Relaxed structures: Pm-3m TiRu(100) on I41/amd ZrSiO4(110)

6 cells of TiRu(100) on 2 of ZrSiO4(110), with [010] along [001]; the film is strained by +1.6% and −2.2% in the plane and +0.3% along its normal. The learned potential PET-MAD placed the film on the substrate, for up to three pairs of terminations. DFT then relaxed up to 6 Å on each side of the interface, with the rest of the substrate held and the rest of the film rigid, and the same atoms of each slab alone.

The interface (64 O, 24 Ru, 16 Si, 24 Ti and 16 Zr atoms), relaxed in r2SCAN+rVV10:
144
Lattice="3.233 5.0422 0 -7.8639 5.0422 0 0 0 44.8" pbc="T T F"
O -1.353 1.093 7.167
O -0.949 3.938 7.153
O -3.668 6.136 7.167
O -3.264 8.98 7.153
Si -1.157 2.52 7.955
Si -3.473 7.562 7.955
Zr -5.092 5.04 8.198
Zr 0.456 5.04 8.198
O -2.511 2.237 8.898
O 0.185 2.816 8.912
O -4.826 7.279 8.898
O -2.131 7.858 8.912
O -3.645 4.628 9.607
O 1.903 4.628 9.607
O -6.543 5.46 9.598
O -0.994 5.46 9.598
Zr -3.932 2.522 10.427
Zr 1.616 2.522 10.427
Si -0.001 0.001 10.455
Si -2.317 5.043 10.455
O -0.136 1.362 11.315
O -2.176 3.679 11.31
O -2.451 6.404 11.315
O -4.491 8.722 11.31
O -4.95 3.677 11.91
O 0.598 3.677 11.91
O -5.228 6.406 11.907
O 0.321 6.406 11.907
Zr -1.158 2.521 12.775
Si -5.09 5.042 12.775
Si 0.459 5.042 12.775
Zr -3.473 7.563 12.775
O -6.394 4.604 13.637
O -0.846 4.604 13.637
O -3.785 5.481 13.637
O 1.763 5.481 13.637
O 0.312 2.083 14.249
O -2.628 2.959 14.249
O -2.003 7.125 14.249
O -4.943 8.002 14.249
Zr 0 0 15.111
Si -3.932 2.521 15.111
Si 1.616 2.521 15.111
Zr -2.315 5.042 15.111
O -4.078 3.889 15.972
O 1.471 3.889 15.972
O -6.101 6.195 15.972
O -0.553 6.195 15.972
O -1.012 1.153 16.585
O -1.304 3.889 16.585
O -3.327 6.195 16.585
O -3.619 8.932 16.585
Si -1.158 2.521 17.446
Zr -5.09 5.042 17.446
Zr 0.459 5.042 17.446
Si -3.473 7.563 17.446
O -2.462 2.083 18.307
O 0.147 2.959 18.307
O -4.777 7.125 18.307
O -2.169 8.002 18.307
O -3.62 4.604 18.92
O 1.929 4.604 18.92
O -6.56 5.481 18.92
O -1.011 5.481 18.92
Si 0 0 19.782
Zr -3.932 2.521 19.782
Zr 1.616 2.521 19.782
Si -2.315 5.042 19.782
O -0.144 1.364 20.648
O -2.172 3.678 20.648
O -2.466 6.408 20.643
O -4.481 8.718 20.643
O 0.611 3.681 21.25
O 0.306 6.403 21.25
O -4.939 3.673 21.252
O -5.241 6.411 21.252
Zr -1.158 2.521 22.118
Si -5.091 5.042 22.105
Si 0.458 5.042 22.124
Zr -3.474 7.563 22.123
O -6.375 4.595 22.98
O -0.825 4.584 23.004
O -3.807 5.489 22.98
O 1.741 5.499 23.004
O 0.301 2.175 23.622
O -2.618 2.865 23.622
O -2.019 7.103 23.605
O -4.929 8.022 23.605
Zr -2.37 4.99 24.419
Zr -7.813 5.092 24.419
Si 1.619 2.595 24.476
Si -0.703 7.487 24.476
O -4.057 3.842 25.305
O -6.124 6.24 25.305
O 1.642 3.946 25.43
O -0.727 6.135 25.43
Ti 0.458 5.039 26.922
Ti -3.77 4.277 27.192
Ti -6.415 5.803 27.192
Ti -2.095 6.605 27.154
Ti -4.854 8.516 27.155
Ti -1.16 2.518 27.325
Ru -1.637 4.642 28.645
Ru 2.549 5.437 28.645
Ru -4.28 6.31 28.636
Ru -2.671 8.811 28.636
Ru -3.247 2.112 28.663
Ru 0.926 2.924 28.663
Ti -3.791 4.211 30.242
Ti 0.456 5.039 30.213
Ti -6.395 5.867 30.242
Ti -2.159 6.728 30.209
Ti -4.793 8.392 30.209
Ti -1.161 2.518 30.264
Ru 0.961 2.936 31.727
Ru -1.664 4.623 31.719
Ru 2.576 5.455 31.719
Ru -4.284 6.301 31.721
Ru -0.049 7.142 31.727
Ru -2.669 8.819 31.721
Ti -1.161 2.518 33.292
Ti -3.782 4.199 33.292
Ti 0.455 5.039 33.292
Ti -6.404 5.88 33.292
Ti -2.166 6.72 33.292
Ti -4.787 8.401 33.292
Ru 0.959 2.937 34.756
Ru -1.662 4.618 34.756
Ru 2.576 5.458 34.756
Ru -4.283 6.298 34.756
Ru -0.045 7.139 34.756
Ru -2.667 8.82 34.756
Ti -1.16 2.515 36.403
Ti -3.781 4.196 36.403
Ti 0.457 5.036 36.403
Ti -6.402 5.877 36.403
Ti -2.164 6.717 36.403
Ti -4.786 8.398 36.403
Ru 0.959 2.936 37.64
Ru -1.662 4.617 37.64
Ru 2.575 5.457 37.64
Ru -4.284 6.297 37.64
Ru -0.046 7.138 37.64
Ru -2.667 8.818 37.64

The strained slab of Pm-3m TiRu(100) alone (24 Ru and 24 Ti atoms), relaxed in r2SCAN+rVV10:
48
Lattice="3.233 5.0422 0 -7.8639 5.0422 0 0 0 24" pbc="T T F"
Ti -1.167 2.509 6.807
Ti -3.789 4.189 6.807
Ti 0.449 5.03 6.808
Ti -6.409 5.87 6.807
Ti -2.172 6.711 6.807
Ti -4.793 8.391 6.807
Ru 0.954 2.933 8.199
Ru -1.667 4.614 8.199
Ru 2.571 5.455 8.199
Ru -4.288 6.295 8.199
Ru -0.051 7.135 8.199
Ru -2.672 8.816 8.199
Ti -1.166 2.514 9.813
Ti -3.787 4.194 9.813
Ti 0.451 5.035 9.814
Ti -6.408 5.875 9.813
Ti -2.171 6.716 9.814
Ti -4.792 8.397 9.813
Ru 0.953 2.933 11.291
Ru -1.668 4.614 11.291
Ru 2.569 5.454 11.291
Ru -4.29 6.295 11.291
Ru -0.052 7.135 11.291
Ru -2.673 8.816 11.291
Ti -1.167 2.513 12.867
Ti -3.788 4.194 12.867
Ti 0.449 5.034 12.867
Ti -6.41 5.874 12.867
Ti -2.172 6.715 12.867
Ti -4.793 8.396 12.867
Ru 0.953 2.932 14.331
Ru -1.668 4.613 14.331
Ru 2.57 5.453 14.331
Ru -4.289 6.293 14.331
Ru -0.052 7.134 14.331
Ru -2.673 8.814 14.331
Ti -1.166 2.51 15.978
Ti -3.787 4.191 15.978
Ti 0.451 5.031 15.978
Ti -6.408 5.872 15.978
Ti -2.171 6.712 15.978
Ti -4.792 8.393 15.978
Ru 0.953 2.931 17.215
Ru -1.668 4.611 17.215
Ru 2.569 5.452 17.215
Ru -4.29 6.292 17.215
Ru -0.052 7.132 17.215
Ru -2.673 8.813 17.215

The interface (64 O, 24 Ru, 16 Si, 24 Ti and 16 Zr atoms), relaxed in r2SCAN+rVV10:
144
Lattice="3.233 5.0422 0 -7.8639 5.0422 0 0 0 44.8" pbc="T T F"
O -1.353 1.093 7.196
O -0.949 3.938 7.181
O -3.668 6.136 7.196
O -3.264 8.98 7.181
Si -1.157 2.52 7.984
Si -3.473 7.562 7.984
Zr -5.092 5.04 8.226
Zr 0.456 5.04 8.226
O -2.511 2.237 8.926
O 0.185 2.816 8.94
O -4.826 7.279 8.926
O -2.131 7.858 8.94
O -3.645 4.628 9.636
O 1.903 4.628 9.636
O -6.543 5.46 9.627
O -0.994 5.46 9.627
Si -0.001 0.001 10.483
Zr -3.932 2.522 10.455
Zr 1.616 2.522 10.455
Si -2.317 5.043 10.483
O -0.136 1.362 11.343
O -2.176 3.679 11.338
O -2.451 6.404 11.343
O -4.491 8.722 11.338
O -4.95 3.677 11.938
O 0.598 3.677 11.938
O -5.228 6.406 11.935
O 0.321 6.406 11.935
Zr -1.158 2.521 12.803
Si -5.09 5.042 12.803
Si 0.459 5.042 12.803
Zr -3.473 7.563 12.803
O -6.394 4.604 13.665
O -0.846 4.604 13.665
O -3.785 5.481 13.665
O 1.763 5.481 13.665
O 0.312 2.083 14.277
O -2.628 2.959 14.277
O -2.003 7.125 14.277
O -4.943 8.002 14.277
Zr 0 0 15.139
Si -3.932 2.521 15.139
Si 1.616 2.521 15.139
Zr -2.315 5.042 15.139
O -4.078 3.889 16
O 1.471 3.889 16
O -6.101 6.195 16
O -0.553 6.195 16
O -1.012 1.153 16.613
O -1.304 3.889 16.613
O -3.327 6.195 16.613
O -3.619 8.932 16.613
Si -1.158 2.521 17.474
Zr -5.09 5.042 17.474
Zr 0.459 5.042 17.474
Si -3.473 7.563 17.474
O -2.462 2.083 18.335
O 0.147 2.959 18.335
O -4.777 7.125 18.335
O -2.169 8.002 18.335
O -3.62 4.604 18.948
O 1.929 4.604 18.948
O -6.56 5.481 18.948
O -1.011 5.481 18.948
Si 0 0 19.81
Zr -3.932 2.521 19.81
Zr 1.616 2.521 19.81
Si -2.315 5.042 19.81
O -0.146 1.362 20.681
O -2.169 3.68 20.682
O -2.461 6.416 20.652
O -4.485 8.71 20.652
O -4.933 3.679 21.268
O 0.613 3.678 21.312
O -5.245 6.407 21.268
O 0.306 6.408 21.312
Si -5.089 5.043 22.129
Zr -3.473 7.564 22.117
Zr -1.157 2.522 22.162
Si 0.46 5.043 22.183
O -6.404 4.594 22.965
O -0.844 4.596 23.049
O -3.773 5.492 22.964
O 1.764 5.491 23.048
O -2.025 7.137 23.585
O -4.92 7.992 23.583
O 0.258 2.156 23.698
O -2.573 2.889 23.698
Zr -7.808 5.04 24.458
Zr -2.369 5.048 24.458
Si -6.213 7.559 24.484
Si -0.732 7.572 24.484
O -4.105 4.004 25.152
O -6.072 6.085 25.152
O 1.666 3.897 25.37
O -0.745 6.192 25.371
Ru 0.461 5.051 27.088
Ru -1.155 2.53 27.165
Ru -3.768 4.18 27.189
Ru -6.406 5.92 27.19
Ru -2.028 6.689 27.159
Ru -4.916 8.454 27.158
Ti -3.225 2.13 28.514
Ti 0.915 2.93 28.515
Ti -5.926 3.802 28.462
Ti -1.654 4.65 28.482
Ti 2.578 5.452 28.481
Ti -4.247 6.3 28.461
Ru -1.155 2.53 30.109
Ru -3.774 4.221 30.11
Ru 0.462 5.051 30.096
Ru -6.4 5.882 30.11
Ru -2.164 6.744 30.092
Ru -4.776 8.401 30.092
Ti -0.649 0.423 31.57
Ti -3.278 2.114 31.577
Ti 0.969 2.947 31.577
Ti -5.895 3.792 31.564
Ti -1.661 4.638 31.57
Ti -4.278 6.311 31.564
Ru -1.155 2.53 33.13
Ru -3.776 4.211 33.13
Ru 0.462 5.051 33.13
Ru -6.397 5.891 33.13
Ru -2.16 6.732 33.13
Ru -4.781 8.412 33.13
Ti -0.653 0.431 34.643
Ti -3.274 2.111 34.643
Ti 0.964 2.952 34.643
Ti -5.895 3.792 34.643
Ti -1.658 4.632 34.643
Ti -4.279 6.313 34.643
Ru -1.154 2.527 36.23
Ru -3.776 4.208 36.23
Ru 0.462 5.048 36.23
Ru -6.397 5.888 36.23
Ru -2.159 6.729 36.23
Ru -4.781 8.409 36.23
Ti -0.646 0.437 37.651
Ti -3.268 2.118 37.651
Ti 0.97 2.958 37.651
Ti -5.889 3.798 37.651
Ti -1.651 4.639 37.651
Ti -4.273 6.319 37.651

The strained slab of Pm-3m TiRu(100) alone (24 Ru and 24 Ti atoms), relaxed in r2SCAN+rVV10:
48
Lattice="3.233 5.0422 0 -7.8639 5.0422 0 0 0 24" pbc="T T F"
Ru -1.152 2.542 6.767
Ru -3.773 4.223 6.767
Ru 0.465 5.064 6.767
Ru -6.394 5.904 6.767
Ru -2.157 6.744 6.767
Ru -4.778 8.425 6.767
Ti -0.649 0.442 8.05
Ti -3.27 2.123 8.05
Ti 0.967 2.963 8.05
Ti -5.892 3.803 8.05
Ti -1.654 4.644 8.05
Ti -4.275 6.324 8.05
Ru -1.151 2.543 9.674
Ru -3.773 4.223 9.674
Ru 0.465 5.064 9.674
Ru -6.394 5.904 9.674
Ru -2.156 6.744 9.674
Ru -4.777 8.425 9.674
Ti -0.649 0.442 11.138
Ti -3.27 2.123 11.138
Ti 0.968 2.963 11.138
Ti -5.891 3.804 11.138
Ti -1.654 4.644 11.138
Ti -4.275 6.325 11.138
Ru -1.151 2.543 12.696
Ru -3.773 4.223 12.696
Ru 0.465 5.064 12.696
Ru -6.394 5.904 12.696
Ru -2.156 6.744 12.696
Ru -4.778 8.425 12.696
Ti -0.649 0.443 14.209
Ti -3.271 2.124 14.209
Ti 0.967 2.964 14.209
Ti -5.892 3.805 14.209
Ti -1.654 4.645 14.209
Ti -4.276 6.326 14.209
Ru -1.151 2.54 15.796
Ru -3.772 4.22 15.796
Ru 0.465 5.061 15.796
Ru -6.394 5.901 15.796
Ru -2.156 6.741 15.796
Ru -4.777 8.422 15.796
Ti -0.643 0.45 17.218
Ti -3.264 2.13 17.218
Ti 0.973 2.971 17.218
Ti -5.886 3.811 17.218
Ti -1.648 4.651 17.218
Ti -4.269 6.332 17.218
